Relaxed point defects in LaPSrSe (P4/mmm)

Each is one defect in a periodic cell, named by the atoms that it adds and removes. Nearby atoms may have rearranged, and its site needn't be the most stable one. Unless it was free, the lattice is the bulk crystal's, which may come from another functional.

P in place of one La atom (La11P13Se12Sr12, charge -2), loosely relaxed in r2SCAN:
48
Lattice="-4.3352 -8.6703 -6.2129 4.3352 -8.6703 6.2129 -8.6703 4.3352 6.2129" pbc="T T T"
Sr -6.445 -6.668 -3.185
Se -4.181 -8.673 -2.818
P -2.322 -2.006 -0.127
P -6.455 -10.873 -0.012
P -2.138 -10.901 0.026
La -8.615 -8.675 0
La -4.259 -8.67 0.047
P -10.68 -6.669 0.027
P -6.468 -6.46 -0.005
P -2.126 -6.429 0.013
La -8.752 -4.351 -0.013
La -4.337 -4.321 -0.037
P -6.567 -2.22 -0.004
P -1.568 0.014 0.524
Se -4.294 -4.282 3.048
Sr -2.102 -2.006 3.024
Se -4.288 -13.06 3.089
Se -0.001 -13.036 3.068
Sr -2.163 -10.872 3.102
Se -8.634 -8.702 3.122
Se -4.313 -8.67 3.13
Se -0.032 -8.67 3.089
Sr -10.822 -6.503 3.085
Sr -6.477 -6.49 3.083
Sr -2.154 -6.466 3.09
Se -8.662 -4.348 3.101
Se 0.007 -4.306 3.073
Sr -10.823 -2.174 3.075
Sr -6.528 -2.18 3.099
Se -8.67 0.033 3.126
Sr -6.499 -10.899 3.158
Se -4.438 -0.002 3.158
P 1.982 -6.645 6.097
P -6.369 -10.696 6.223
La -8.546 -8.739 6.184
La -4.328 -8.664 6.212
P -6.565 -6.497 6.171
P -2.228 -6.454 6.201
La 0.034 -4.371 6.19
La -8.673 -4.337 6.199
La -4.295 -4.303 6.185
P -6.564 -2.157 6.185
La -8.555 0.077 6.193
La -0.176 -8.679 6.282
Se -4.348 -4.323 9.15
Sr -6.489 -6.449 9.258
Sr -6.484 -2.213 9.269
Sr -2.213 -6.445 9.394

P in place of one La atom (La11P13Se12Sr12, charge -4), loosely relaxed in r2SCAN:
48
Lattice="-4.3352 -8.6703 -6.2129 4.3352 -8.6703 6.2129 -8.6703 4.3352 6.2129" pbc="T T T"
Sr -6.404 -6.588 -3.226
Sr -2.276 -6.57 -3.204
Se -4.336 -8.764 -2.891
La -4.308 -13.014 0.005
P -2.184 -10.83 0.022
La -4.343 -8.707 0.026
P -6.51 -6.532 -0.008
P -2.144 -6.54 0
La -8.728 -4.394 -0.024
La -4.365 -4.358 -0.021
P -2.287 -2.353 -0.009
P -6.52 -2.211 0.006
Sr -10.872 -6.509 3.037
Sr -2.127 -2.197 3.044
Se -4.331 -13.045 3.123
Se -0.019 -12.992 3.105
Sr -2.19 -10.854 3.126
Se -8.667 -8.653 3.082
Se -4.356 -8.699 3.128
Se 0.016 -8.699 3.091
Sr -6.508 -6.52 3.094
Sr -2.149 -6.535 3.105
Se -8.691 -4.356 3.096
Se -4.333 -4.369 3.074
Se 0.034 -4.388 3.085
Sr -6.511 -2.194 3.101
Se -8.687 -0.053 3.12
Se -4.312 -0.044 3.077
Sr -6.621 -10.934 3.234
Sr 2.196 -10.855 3.159
P -8.557 -11.481 6.19
P -6.328 -10.719 6.23
La -8.675 -8.657 6.203
La -4.348 -8.655 6.217
La 0.046 -8.704 6.209
P -2.127 -6.571 6.188
P -6.506 -6.487 6.188
P 2.004 -6.442 6.202
La -4.325 -4.374 6.182
La -8.671 -4.344 6.207
P -6.516 -2.211 6.199
P -2.181 -2.229 6.227
La -8.673 0.045 6.205
La -4.326 -0.045 6.2
P -6.361 1.989 6.199
Se -4.325 -4.463 9.092
Sr -2.176 -6.538 9.352
Sr -6.382 -2.257 9.424

P in place of one La atom (La11P13Se12Sr12, charge -1, atomic moments summing to 0.4 μB), loosely relaxed in r2SCAN:
48
Lattice="-4.3352 -8.6703 -6.2129 4.3352 -8.6703 6.2129 -8.6703 4.3352 6.2129" pbc="T T T"
Sr -6.455 -6.581 -3.106
Se -4.275 -8.671 -2.888
P -6.423 -10.878 0.004
P -2.095 -10.906 0.011
La -4.343 -8.665 0.034
La -0.055 -8.664 -0.013
P -10.67 -6.673 0.015
P -6.45 -6.467 0.011
P -2.083 -6.419 0.001
La -8.819 -4.331 0.003
La -4.427 -4.336 -0.017
P -6.523 -2.214 -0.006
P -2.253 -1.948 -0.035
Se -4.317 -13.047 3.106
Se 0.007 -13.003 3.093
Sr -2.182 -10.859 3.097
Se -8.667 -8.701 3.14
Se -4.333 -8.668 3.12
Se -0.036 -8.67 3.092
Sr -10.849 -6.496 3.077
Sr -6.505 -6.497 3.095
Sr -2.175 -6.477 3.084
Se -8.682 -4.342 3.1
Se -4.324 -4.296 3.054
Se 0.015 -4.34 3.098
Sr -10.851 -2.175 3.076
Sr -6.533 -2.162 3.098
Sr -2.11 -2.094 3.095
Se -8.688 0.03 3.14
Se -4.357 -0.006 3.102
Sr -6.518 -10.884 3.166
P -6.356 -10.687 6.225
La -8.588 -8.717 6.209
La -0.171 -8.678 6.218
La -4.359 -8.644 6.219
P 2.05 -6.712 6.194
P -6.525 -6.491 6.184
P -2.17 -6.466 6.196
La -0.048 -4.353 6.211
La -4.364 -4.326 6.189
P -6.508 -2.164 6.191
La -4.343 -0.02 6.224
La -8.587 0.055 6.209
P 3.163 -8.657 6.345
Se -4.33 -4.332 9.134
Sr -6.481 -6.434 9.287
Sr -6.476 -2.234 9.298
Sr -2.211 -6.469 9.382

Sr in place of one Se atom (La12P12Se11Sr13, charge +4), loosely relaxed in r2SCAN:
48
Lattice="-4.3352 -8.6703 -6.2129 4.3352 -8.6703 6.2129 -8.6703 4.3352 6.2129" pbc="T T T"
Sr -5.518 -8.643 -3.994
Sr -6.792 -6.024 -2.93
P -6.39 -10.764 -0.078
La -4.38 -12.948 0.012
P -2.17 -10.814 -0.003
La -0.039 -8.678 0.009
P -10.792 -6.454 0.028
P -6.433 -6.54 -0.024
P -2.147 -6.498 0.001
La -4.39 -4.404 0.018
P -6.431 -2.185 0.027
La -0.032 -13.035 0.065
La -8.715 -4.274 0.103
P -1.985 -15.321 0.212
P -1.937 -2.001 0.215
La -4.318 -8.656 0.273
Se -4.514 -12.813 3.143
Sr 2.169 -10.851 3.115
Sr -6.556 -10.732 3.051
Se -8.739 -8.727 3.135
Se 0.031 -8.695 3.125
Sr -10.755 -6.596 3.141
Sr -6.635 -6.578 3.148
Sr -2.136 -6.553 3.129
Sr 2.143 -6.528 3.081
Se -4.519 -4.539 3.072
Se -8.738 -4.324 3.141
Se 0.022 -4.324 3.145
Sr -6.504 -2.165 3.118
Se -4.1 -0.014 3.106
Se 0.017 -13.036 3.154
Sr -2.161 -10.798 3.154
Se -4.349 -8.653 3.196
Sr -2.442 -2.652 3.229
Sr -10.7 -2.028 3.171
Se -8.606 0.061 3.154
La -4.463 -4.42 6.126
La -0.04 -8.674 6.184
P -6.497 -6.558 6.243
P -2.096 -6.485 6.201
P -6.442 -2.15 6.205
La -4.322 -0.023 6.203
P -6.511 -10.86 6.288
La -4.343 -8.659 6.26
La -8.633 0.016 6.256
Se -4.3 -4.351 9.061
Sr -2.081 -6.545 9.248
La -4.116 -4.35 11.837

Sr in place of one P atom (La12P11Se12Sr13, charge +5), loosely relaxed in r2SCAN:
48
Lattice="-4.3352 -8.6703 -6.2129 4.3352 -8.6703 6.2129 -8.6703 4.3352 6.2129" pbc="T T T"
Se -4.196 -8.557 -3.294
Sr -6.451 -6.527 -3.246
Sr -2.156 -6.296 -2.497
La -8.181 -4.675 -0.194
P -2.082 -15.176 -0.065
La -0.2 -12.769 -0.064
P -6.353 -6.66 -0.073
P -2.316 -2.308 -0.067
P -2.156 -10.784 -0.032
P -10.853 -6.128 -0.021
La -4.261 -8.708 0.051
La 0.046 -8.615 0.074
La -4.334 -4.354 0.089
P -2.129 -6.457 0.249
Sr -10.854 -3.27 0.893
Sr -6.498 -10.834 2.857
Se -8.784 -4.184 2.904
Se 0.024 -13.048 2.986
Se -4.317 -12.969 3.076
Sr -2.151 -10.81 3.114
Se -8.632 -8.671 3.08
Se 0.009 -8.641 3.114
Sr -10.807 -6.492 3.071
Sr -6.509 -6.493 3.112
Se -4.368 -4.304 3.102
Se 0.013 -4.273 3.098
Sr -6.525 -2.118 3.062
Sr -2.167 -2.137 3.082
Se -8.694 0.03 3.063
Se -4.33 0.034 3.08
Se -4.363 -8.681 3.157
Sr -2.162 -6.46 3.194
La 3.819 -8.991 5.991
P -2.142 -2.135 6.131
La -4.3 -0.071 6.145
P -2.288 -10.827 6.183
La -0.092 -8.657 6.2
La -4.147 -8.403 6.211
P -6.517 -6.531 6.157
P -2.144 -6.439 6.243
La -4.376 -4.265 6.165
La 0.005 -4.311 6.167
P -6.519 -2.12 6.176
La -8.611 0 6.288
Sr -6.558 -6.523 9.206
Sr -2.157 -6.445 9.343
Se -4.348 -4.302 9.279
Sr -6.503 -2.125 9.289

La in place of one Se atom (La13P12Se11Sr12, charge +3, atomic moments summing to 0.6 μB), loosely relaxed in r2SCAN:
48
Lattice="-4.3352 -8.6703 -6.2129 4.3352 -8.6703 6.2129 -8.6703 4.3352 6.2129" pbc="T T T"
Sr -6.495 -6.565 -3.123
Sr -2.024 -11.258 -2.786
Sr -2.038 -6.092 -2.778
La -8.441 -4.362 -0.105
P -6.504 -6.546 -0.008
P -6.56 -2.163 0.036
P -2.251 -2.166 -0.015
La -0.02 -13.04 0.089
P -2.215 -10.857 0.093
La -4.332 -8.693 0.142
La -0.05 -8.668 0.074
P -2.21 -6.489 0.099
P -10.922 -6.435 0.148
La -4.348 -4.341 0.057
La -0.012 -4.296 0.093
La -11.414 -4.338 1.802
Sr 2.07 -10.837 3.034
Sr 2.077 -6.493 3.021
Se -4.288 -13.034 3.124
Se -0.065 -13.033 3.145
Sr -6.474 -10.913 3.12
Se -8.585 -8.821 3.141
Se -0.039 -8.653 3.14
Sr -6.545 -6.523 3.131
Se -8.831 -4.334 3.121
Se -4.395 -4.318 3.092
Sr -6.541 -2.132 3.128
Sr -2.221 -2.148 3.101
Se -4.349 0.011 3.139
Sr -2.173 -10.818 3.162
Se -4.378 -8.685 3.157
Sr -2.219 -6.499 3.169
Se -0.077 -4.304 3.152
Se -8.599 0.146 3.163
La 3.885 -8.657 5.734
La -4.399 -4.327 6.129
La -0.12 -8.653 6.238
P -6.579 -6.522 6.193
P 2.078 -6.491 6.194
La -0.077 -4.332 6.248
P -6.576 -2.142 6.193
P -2.189 -2.141 6.206
La -4.308 -0.068 6.217
La -4.343 -8.608 6.259
P -2.239 -6.493 6.251
P -6.593 -10.912 6.359
Se -4.399 -4.341 9.14
Sr -2.139 -6.456 9.333

La in place of one Se atom (La13P12Se11Sr12, charge +5), loosely relaxed in r2SCAN:
48
Lattice="-4.3352 -8.6703 -6.2129 4.3352 -8.6703 6.2129 -8.6703 4.3352 6.2129" pbc="T T T"
La -5.666 -8.638 -4.275
Sr -6.749 -6.016 -2.846
La -4.398 -12.925 0.036
P -6.417 -10.778 -0.025
P -2.191 -10.837 0.006
La -8.633 -8.705 0.033
La -0.04 -8.667 0.009
P -10.797 -6.491 0.034
P -6.463 -6.527 0.03
P -2.168 -6.49 0.004
La -4.378 -4.414 0.029
P -6.461 -2.192 0.032
La 0.008 -12.992 0.071
La -8.66 -4.286 0.13
P -2.007 -15.355 0.211
P -1.96 -1.967 0.22
La -4.308 -8.649 0.265
Sr -2.177 -10.798 3.143
Sr -6.538 -10.72 3.066
Se 0.026 -8.691 3.116
Sr -10.767 -6.582 3.148
Sr -2.145 -6.545 3.11
Se -4.506 -4.511 3.068
Sr -6.508 -2.166 3.121
Se -4.065 -0.014 3.087
Se 0.023 -13.014 3.159
Se -4.514 -12.839 3.162
Se -8.738 -8.722 3.156
Se -4.346 -8.644 3.195
Sr -6.627 -6.57 3.162
Se -8.734 -4.321 3.153
Se 0.036 -4.339 3.153
Sr -10.723 -2.043 3.176
Se -8.612 0.057 3.165
Sr -2.393 -2.656 3.31
La -0.166 -8.673 6.112
La -4.455 -4.403 6.115
P -6.519 -6.553 6.248
P -2.128 -6.495 6.195
P -6.458 -2.144 6.205
P -6.525 -10.867 6.303
La -4.365 -8.643 6.263
La -8.592 -0.029 6.256
Se -4.287 -4.353 9.035
Sr -2.072 -6.564 9.232
Sr -6.494 -6.507 9.323
Sr -6.513 -2.2 9.293
La -3.935 -4.365 11.773

La in place of one Se atom (La13P12Se11Sr12, charge -1), loosely relaxed in r2SCAN:
48
Lattice="-4.3352 -8.6703 -6.2129 4.3352 -8.6703 6.2129 -8.6703 4.3352 6.2129" pbc="T T T"
La -4.356 -8.685 -6.089
La -4.346 -8.651 -3.115
Sr -6.623 -6.394 -3.113
La -4.317 -8.655 -0.124
P -2.197 -15.145 0.009
La 0.005 -13.032 0.017
P -2.139 -10.867 -0.017
La -0.007 -8.67 -0.009
P -10.81 -6.524 0.018
P -6.533 -6.486 -0.025
P -2.134 -6.476 -0.003
La -4.345 -4.358 -0.023
La -8.691 -4.328 0.016
La 0.008 -4.319 0.018
P -2.204 -2.202 -0.004
Se -4.33 -8.673 3.01
Se -4.363 -12.967 3.102
Se -0.004 -13.042 3.104
Sr -6.503 -10.839 3.106
Sr -2.165 -10.827 3.086
Sr 2.164 -10.836 3.116
Se -8.648 -8.709 3.105
Se -0.001 -8.672 3.105
Sr -10.729 -6.607 3.105
Sr -6.504 -6.525 3.082
Sr -2.165 -6.508 3.091
Sr 2.163 -6.517 3.122
Se -4.37 -4.372 3.11
Se -8.69 -4.335 3.112
Se 0.002 -4.301 3.102
Sr -2.279 -2.274 3.089
Sr -6.504 -2.169 3.104
Sr -10.725 -2.06 3.116
Se -8.636 0.036 3.098
Se -4.316 -0.005 3.095
P -6.477 -10.812 6.246
P -2.172 -10.832 6.208
La -4.332 -8.666 6.187
La 0.007 -8.669 6.22
P -6.499 -6.508 6.21
P -2.177 -6.502 6.209
La -4.346 -4.345 6.234
La -0.005 -4.314 6.19
P -6.497 -2.177 6.213
P -2.193 -2.198 6.175
La -4.316 -0.008 6.19
Sr -2.166 -6.485 9.337
Se -4.34 -4.336 9.408

La in place of one Se atom (La13P12Se11Sr12, charge -3), loosely relaxed in r2SCAN:
48
Lattice="-4.3352 -8.6703 -6.2129 4.3352 -8.6703 6.2129 -8.6703 4.3352 6.2129" pbc="T T T"
La -4.371 -8.69 -6.023
La -3.95 -8.334 -3.085
Sr -6.63 -6.512 -3.104
La -4.365 -8.698 -0.224
La -0.013 -13.056 0.019
P -2.141 -10.886 -0.023
La -0.041 -8.668 -0.023
P -10.814 -6.523 0.04
P -6.56 -6.502 -0.017
P -2.125 -6.464 -0.036
La -4.345 -4.375 -0.026
La -8.688 -4.345 0.012
La -0.018 -4.313 0.029
P -2.251 -2.234 -0.026
Se -0.015 -13.11 3.098
Se -4.334 -12.977 3.102
Sr -6.504 -10.855 3.115
Sr -2.175 -10.851 3.073
Sr 2.158 -10.825 3.126
Se -8.655 -8.734 3.113
Se -4.337 -8.68 3.058
Se -0.028 -8.686 3.096
Sr -10.775 -6.674 3.113
Sr -6.517 -6.53 3.071
Sr -2.199 -6.513 3.058
Sr 2.154 -6.542 3.133
Se -4.373 -4.358 3.106
Se -0.018 -4.385 3.101
Se -8.766 -4.348 3.109
Sr -6.527 -2.188 3.102
Sr -2.217 -2.195 3.101
Sr -10.532 -1.854 3.097
Se -4.422 -0.019 3.099
Se -8.519 0.163 3.096
P -2.182 -10.845 6.202
La -4.342 -8.67 6.166
La -0.009 -8.693 6.225
P -6.533 -6.523 6.209
P -2.177 -6.504 6.195
P 2.12 -6.496 6.222
La -4.364 -4.347 6.234
La -0.017 -4.329 6.186
P -6.526 -2.182 6.213
P -2.249 -2.244 6.229
La -4.339 -0.029 6.201
P -6.456 -10.8 6.257
Sr -2.133 -6.416 9.352
Se -4.355 -4.334 9.386

La in place of one Se atom (La13P12Se11Sr12, charge +4, atomic moments summing to 0.3 μB), loosely relaxed in r2SCAN:
48
Lattice="-4.3352 -8.6703 -6.2129 4.3352 -8.6703 6.2129 -8.6703 4.3352 6.2129" pbc="T T T"
Sr -6.495 -6.567 -3.119
Sr -2.016 -11.275 -2.785
Sr -2.027 -6.079 -2.78
La -8.446 -4.359 -0.102
P -6.501 -10.81 -0.005
P -6.493 -6.548 -0.007
P -6.54 -2.164 0.037
P -2.215 -2.174 -0.011
La -0.038 -13.035 0.097
P -2.191 -10.855 0.092
La -0.069 -8.662 0.083
P -2.193 -6.493 0.095
La -4.367 -4.343 0.058
La -0.034 -4.293 0.095
La -4.359 -8.692 0.158
P -10.905 -6.409 0.152
La -11.435 -4.343 1.823
Sr 2.067 -10.839 3.031
Sr 2.071 -6.49 3.02
Se -4.285 -13.034 3.123
Se -0.064 -13.034 3.149
Sr -6.466 -10.914 3.121
Se -8.583 -8.834 3.143
Se -0.036 -8.654 3.149
Sr -6.548 -6.527 3.126
Se -8.857 -4.337 3.129
Se -4.401 -4.32 3.088
Sr -6.547 -2.132 3.125
Sr -2.223 -2.147 3.105
Se -4.352 0.01 3.139
Sr -2.175 -10.818 3.161
Se -4.375 -8.683 3.163
Sr -2.22 -6.497 3.167
Se -0.078 -4.302 3.151
Se -8.595 0.158 3.159
La 3.847 -8.658 5.686
La -4.427 -4.327 6.116
La -0.146 -8.644 6.248
P -6.559 -6.534 6.19
P -2.211 -6.497 6.248
P 2.117 -6.486 6.199
La -0.097 -4.323 6.247
P -6.554 -2.136 6.191
La -4.311 -0.071 6.218
La -4.36 -8.599 6.255
P -6.577 -10.952 6.361
Se -4.399 -4.339 9.116
Sr -2.133 -6.45 9.335

La in place of one P atom (La13P11Se12Sr12, charge +2), relaxed in r2SCAN:
48
Lattice="-4.3352 -8.6703 -6.2129 4.3352 -8.6703 6.2129 -8.6703 4.3352 6.2129" pbc="T T T"
Se -4.27 -8.613 -3.206
Sr -6.502 -6.492 -3.146
Sr -2.162 -6.488 -2.778
La -4.285 -13.016 -0.026
La -0.096 -12.931 0.003
P -2.127 -10.865 -0.002
La -4.331 -8.66 -0.007
P -6.526 -6.478 -0.008
La -8.588 -4.414 -0.011
La -4.388 -4.326 0.024
P -2.208 -2.219 -0.025
La -0.256 -0.276 -0.011
P -2.171 -6.512 0.096
Sr -6.492 -10.839 2.775
Se -8.718 -0.038 3.025
Se -4.335 -12.992 3.062
Se 0.011 -13.014 3.133
Sr -2.16 -10.839 3.137
Se -8.645 -8.683 3.089
Se 0.005 -8.669 3.112
Sr -10.815 -6.499 3.075
Sr -6.519 -6.494 3.129
Sr -2.152 -6.493 3.12
Se -8.688 -4.314 3.123
Se -4.338 -4.34 3.112
Se 0.011 -4.324 3.099
Sr -6.509 -2.164 3.085
Sr -2.176 -2.173 3.085
Se -4.329 0.004 3.092
Se -4.383 -8.713 3.176
P -2.15 -2.152 6.109
La -6.497 -10.942 6.217
P -2.184 -10.8 6.216
La -0.01 -8.67 6.208
La -4.092 -8.419 6.215
P -6.464 -6.504 6.219
P -2.146 -6.451 6.228
P 2.181 -6.545 6.2
La -8.629 -4.342 6.235
La -4.37 -4.287 6.174
P -6.497 -2.168 6.21
La -8.63 -0.043 6.247
La -4.367 0.013 6.181
P -6.537 2.155 6.199
Sr -6.511 -6.509 9.271
Sr -6.487 -2.166 9.332
Sr -2.151 -6.491 9.354
Se -4.268 -4.283 9.412

La in place of one P atom (La13P11Se12Sr12, charge +6), loosely relaxed in r2SCAN:
48
Lattice="-4.3352 -8.6703 -6.2129 4.3352 -8.6703 6.2129 -8.6703 4.3352 6.2129" pbc="T T T"
Se -4.156 -8.549 -3.369
Sr -6.453 -6.525 -3.25
Sr -2.161 -6.243 -2.536
La -8.06 -4.666 -0.246
P -2.12 -15.154 -0.063
P -6.473 -10.798 -0.083
P -6.313 -6.679 -0.087
P -2.342 -2.298 -0.063
La -0.175 -12.79 -0.041
P -2.142 -10.792 -0.019
P -10.83 -6.076 -0.012
La -4.234 -8.717 0.096
La 0.058 -8.609 0.1
La -4.324 -4.375 0.095
La 0.036 -4.361 0.067
P -2.12 -6.455 0.226
La -10.82 -3.533 0.874
Sr -6.495 -10.824 2.862
Se -8.814 -4.186 2.859
Se -0.006 -13.02 3.019
Se -4.32 -12.963 3.08
Sr -2.152 -10.796 3.123
Se -8.626 -8.669 3.081
Se 0.006 -8.628 3.123
Sr -10.806 -6.558 3.14
Sr -6.5 -6.497 3.115
Se -4.381 -4.297 3.101
Se -0.004 -4.268 3.088
Sr -6.523 -2.107 3.075
Sr -2.183 -2.14 3.08
Se -4.332 0.046 3.095
Se -8.676 0.061 3.092
Se -4.361 -8.675 3.163
Sr -2.174 -6.453 3.197
La 3.723 -8.943 5.945
P -2.289 -10.815 6.197
La -0.126 -8.64 6.208
La -4.177 -8.407 6.228
P -6.529 -6.524 6.16
P -2.164 -6.439 6.245
La -4.381 -4.274 6.155
La -0.017 -4.31 6.167
P -6.513 -2.107 6.175
La -4.263 -0.088 6.15
Sr -6.561 -6.511 9.207
Sr -2.156 -6.434 9.322
Se -4.339 -4.286 9.281
Sr -6.511 -2.111 9.278

La in place of one P atom (La13P11Se12Sr12, charge -2), relaxed in r2SCAN:
48
Lattice="-4.3352 -8.6703 -6.2129 4.3352 -8.6703 6.2129 -8.6703 4.3352 6.2129" pbc="T T T"
Se -4.362 -8.7 -3.069
Sr -6.48 -6.513 -3.147
Sr -2.163 -6.506 -2.964
La -0.194 -12.896 0.001
P -2.182 -10.804 -0.005
La -4.33 -8.669 -0.002
P -10.818 -6.474 -0.007
P -6.477 -6.533 -0.005
P -2.142 -6.485 0.032
La -8.474 -4.448 -0.006
La -4.321 -4.33 -0.018
P -6.445 -2.153 0.015
P -2.181 -2.176 -0.005
La -0.143 -0.121 -0.011
Sr -6.505 -10.839 2.957
Se -4.302 -13.018 3.058
Se -0.026 -12.993 3.148
Sr -2.181 -10.826 3.137
Se -8.695 -8.653 3.061
Se 0.007 -8.672 3.099
Se -4.303 -8.643 3.067
Sr -10.832 -6.469 3.067
Sr -6.5 -6.535 3.133
Sr -2.153 -6.494 3.102
Se -8.638 -4.351 3.147
Se -4.341 -4.341 3.102
Se 0.013 -4.327 3.105
Sr -6.515 -2.16 3.081
Sr -2.175 -2.176 3.102
Se -4.333 0.005 3.108
Se -8.647 0.024 3.157
La -6.522 -10.871 6.208
La -0.002 -8.671 6.21
La -4.184 -8.552 6.218
P -6.516 -6.53 6.209
P -2.152 -6.494 6.208
P 2.113 -6.522 6.188
La -8.651 -4.324 6.2
La -4.369 -4.333 6.208
La -0.005 -4.339 6.225
P -6.499 -2.166 6.207
P -2.182 -2.181 6.173
La -8.629 -0.002 6.209
La -4.347 -0.01 6.219
Sr -6.507 -6.53 9.275
Se -4.356 -4.36 9.258
Sr -6.482 -2.171 9.334
Sr -2.158 -6.475 9.353

La in place of one P atom (La13P11Se12Sr12, charge -1, atomic moments summing to 0.6 μB), loosely relaxed in r2SCAN:
48
Lattice="-4.3352 -8.6703 -6.2129 4.3352 -8.6703 6.2129 -8.6703 4.3352 6.2129" pbc="T T T"
Se -4.334 -8.677 -3.109
Sr -6.483 -6.51 -3.141
Sr -2.168 -6.5 -2.93
La -4.323 -13.001 -0.005
La -0.145 -12.88 -0.005
P -2.194 -10.802 -0.001
La -4.334 -8.672 -0.001
P -10.837 -6.494 -0.009
P -6.467 -6.537 -0.01
P -2.143 -6.492 0.029
La -8.518 -4.465 -0.008
La -4.338 -4.342 -0.002
P -2.185 -2.187 -0.008
P -6.496 -2.15 0.015
La -0.155 -0.161 0.005
Sr -6.493 -10.832 2.924
Se -4.32 -13.013 3.063
Se -0.011 -12.998 3.141
Sr -2.182 -10.829 3.13
Se -8.672 -8.665 3.067
Se -4.326 -8.66 3.098
Se 0.002 -8.672 3.112
Sr -10.836 -6.488 3.081
Sr -6.498 -6.517 3.122
Sr -2.157 -6.497 3.094
Sr 2.173 -6.498 3.115
Se -8.662 -4.338 3.136
Se -4.334 -4.341 3.103
Se 0.004 -4.329 3.104
Sr -6.501 -2.169 3.089
Sr -2.172 -2.173 3.112
Se -8.666 0.004 3.126
Se -4.329 0.003 3.096
La -6.499 -10.865 6.204
La -0.004 -8.67 6.212
La -4.182 -8.516 6.199
P -6.5 -6.512 6.212
P -2.152 -6.482 6.213
P 2.16 -6.526 6.188
La -8.65 -4.328 6.215
La -4.372 -4.327 6.196
P -6.499 -2.167 6.208
P -2.184 -2.18 6.176
La -8.629 -0.009 6.226
La -4.347 -0.007 6.202
Sr -6.512 -6.515 9.277
Se -4.331 -4.336 9.296
Sr -2.153 -6.49 9.353

La in place of one Sr atom (La13P12Se12Sr11, charge +1), relaxed in r2SCAN:
48
Lattice="-4.3352 -8.6703 -6.2129 4.3352 -8.6703 6.2129 -8.6703 4.3352 6.2129" pbc="T T T"
Sr -2.168 -10.854 -3.109
Se -4.304 -8.635 -3.102
Sr -6.524 -6.496 -3.111
P -2.165 -6.556 -0.111
La -4.347 -12.962 0
La -0.025 -12.948 -0.019
P -2.159 -10.887 0.007
La -8.675 -8.629 -0.002
La -4.365 -8.649 0.014
P -6.491 -6.547 0.009
La -8.659 -4.309 -0.019
La -4.354 -4.273 0.016
P -6.497 -2.221 -0.011
P -2.157 -2.215 0.005
Se -4.341 -12.998 3.113
Se 0.033 -13.032 3.107
Sr -6.5 -10.83 3.104
Sr -2.168 -10.838 3.104
Sr 2.167 -10.812 3.107
Se -8.663 -8.668 3.112
Se -4.332 -8.665 3.106
Se -0.009 -8.664 3.097
Sr -6.503 -6.495 3.105
Sr -2.169 -6.498 3.103
Sr 2.167 -6.5 3.105
Se -8.701 -4.301 3.103
Se -4.329 -4.333 3.1
Se -0.006 -4.333 3.102
La -10.836 -2.163 3.103
Sr -6.484 -2.164 3.107
Sr -2.166 -2.159 3.108
Se -8.699 -0.023 3.101
Se -4.335 0.004 3.105
La -4.332 -8.61 6.195
La -0.012 -8.62 6.212
La 4.305 -8.646 6.2
P -6.496 -6.55 6.205
P -2.166 -6.551 6.213
P 2.179 -6.555 6.213
La -8.657 -4.309 6.224
La -4.342 -4.285 6.211
P -6.499 -2.22 6.212
P -2.157 -2.212 6.212
La -8.66 0.06 6.223
P -6.493 2.118 6.208
P -6.493 -10.888 6.321
Sr -2.169 -6.502 9.315
Se -4.324 -4.329 9.324

Sr in place of one La atom (La23P24Se24Sr25, charge -1), relaxed in r2SCAN:
96
Lattice="0 8.6703 12.4259 8.6703 -13.0055 0 8.6703 13.0055 0" pbc="T T T"
La 8.673 -8.689 0.001
La 4.34 -4.332 0
La 8.669 -4.335 0
La 13.009 -4.333 -0.001
P 2.239 -2.237 0.001
P 15.103 -2.233 0.001
Sr 0.001 0.001 0
La 4.321 0 0.001
La 8.672 0 0
La 13.022 0.002 0.001
P 2.24 2.232 0
P 6.513 2.165 0.002
P 10.829 2.164 0.002
P 15.102 2.236 0
La 4.332 4.334 0.001
La 8.672 4.337 0
La 13.001 4.333 0.001
P 6.514 6.495 0.002
P 10.829 6.502 0.002
Se 8.67 -8.671 3.111
Sr 6.505 -6.504 3.099
Sr 10.836 -6.505 3.1
Se 8.672 -4.335 3.104
Sr 6.502 -2.168 3.099
Sr 10.84 -2.168 3.1
Se 4.335 0.002 3.108
Se 8.671 0.001 3.111
Se 13.006 0.002 3.108
Sr 2.164 2.166 3.092
Sr 6.502 2.168 3.102
Sr 10.84 2.169 3.101
Sr 15.177 2.166 3.092
Se 4.341 4.34 3.116
Se 8.67 4.337 3.111
Se 13.001 4.34 3.116
Sr 6.504 6.508 3.103
Sr 10.838 6.507 3.102
Se 4.331 8.667 3.117
Se 8.671 8.674 3.11
Se 13.01 8.668 3.118
Sr 6.506 10.842 3.094
Sr 10.836 10.843 3.094
Se 8.671 13.006 3.167
La 8.671 -4.337 6.219
P 6.498 -2.162 6.207
P 10.844 -2.162 6.207
La 4.335 0.003 6.212
La 8.67 0 6.213
La 13.007 0.003 6.212
P 2.171 2.174 6.217
P 6.506 2.168 6.211
P 10.835 2.167 6.211
P 15.172 2.175 6.217
La 0.001 4.336 6.213
La 4.333 4.336 6.213
La 8.671 4.336 6.213
La 13.009 4.336 6.213
P 2.171 6.498 6.209
P 6.506 6.504 6.215
P 10.835 6.505 6.215
P 15.171 6.498 6.209
La 4.335 8.669 6.214
La 8.671 8.672 6.213
La 13.007 8.669 6.214
P 6.498 10.834 6.219
P 10.843 10.834 6.219
La 8.671 13.009 6.207
Se 8.671 -4.335 9.258
Sr 6.506 -2.17 9.333
Sr 10.835 -2.17 9.333
Se 4.332 0.005 9.308
Se 8.67 -0.001 9.315
Se 13.011 0.005 9.309
Sr 6.504 2.166 9.324
Sr 10.837 2.164 9.323
Se 4.34 4.333 9.311
Se 8.672 4.335 9.315
Se 13 4.332 9.311
Sr 2.165 6.507 9.334
Sr 6.502 6.503 9.325
Sr 10.84 6.504 9.324
Sr 15.177 6.506 9.334
Se 4.335 8.67 9.318
Se 8.671 8.672 9.315
Se 13.007 8.671 9.319
Sr 6.502 10.84 9.327
Sr 10.84 10.84 9.327
Se 8.67 13.007 9.322
Sr 6.505 15.178 9.326
Sr 10.837 15.176 9.326
Se 8.672 17.343 9.315
P 6.514 2.169 12.424
P 10.827 2.176 12.424
P 6.514 6.507 12.424
P 10.829 6.505 12.425
La 8.667 17.36 12.425
